Relaxed structures from a DFT study of a 5-layer stack of MoS2 in AbA CaC AcA CbC BcB stacking; sites lettered from the bottom, anions in capitals

They can include metastable forms, forms that only their symmetry keeps from distorting, and reference structures, such as a clean host or a free molecule. Many lattices were held, and may come from another functional.

A free-standing sheet (5 Mo and 10 S atoms), relaxed in r2SCAN+rVV10:
15
Lattice="2.7463 -1.5856 0 2.7463 1.5856 0 0 0 43" pbc="T T F"
S 0 0 7.501
Mo 1.831 0 9.06
S 0 0 10.618
S 3.662 0 13.718
Mo 0 0 15.276
S 3.662 0 16.835
S 0 0 19.946
Mo 3.662 0 21.505
S 0 0 23.063
S 3.662 0 26.153
Mo 1.831 0 27.711
S 3.662 0 29.27
S 1.831 0 32.388
Mo 3.662 0 33.948
S 1.831 0 35.506

A free-standing sheet (5 Mo and 10 S atoms), relaxed in rev-vdW-DF2:
15
Lattice="2.7394 -1.5816 0 2.7394 1.5816 0 0 0 43" pbc="T T F"
S 0 0 7.586
Mo 1.826 0 9.157
S 0 0 10.729
S 3.653 0 13.747
Mo 0 0 15.32
S 3.653 0 16.892
S 0 0 19.933
Mo 3.653 0 21.505
S 0 0 23.077
S 3.653 0 26.094
Mo 1.826 0 27.665
S 3.653 0 29.238
S 1.826 0 32.279
Mo 3.653 0 33.852
S 1.826 0 35.423

A free-standing sheet (5 Mo and 10 S atoms), relaxed in optB86b-vdW:
15
Lattice="2.7376 -1.5805 0 2.7376 1.5805 0 0 0 43" pbc="T T F"
S 0 0 7.544
Mo 1.825 0 9.116
S 0 0 10.688
S 3.65 0 13.727
Mo 0 0 15.299
S 3.65 0 16.872
S 0 0 19.932
Mo 3.65 0 21.505
S 0 0 23.078
S 3.65 0 26.115
Mo 1.825 0 27.687
S 3.65 0 29.261
S 1.825 0 32.32
Mo 3.65 0 33.893
S 1.825 0 35.464

A free-standing sheet (5 Mo and 10 S atoms), relaxed in LDA:
15
Lattice="2.7023 -1.5602 0 2.7023 1.5602 0 0 0 43" pbc="T T F"
S 0 0 7.891
Mo 1.802 0 9.448
S 0 0 11.006
S 3.603 0 13.901
Mo 0 0 15.46
S 3.603 0 17.019
S 0 0 19.948
Mo 3.603 0 21.507
S 0 0 23.065
S 3.603 0 25.963
Mo 1.802 0 27.521
S 3.603 0 29.08
S 1.802 0 32.005
Mo 3.603 0 33.565
S 1.802 0 35.121
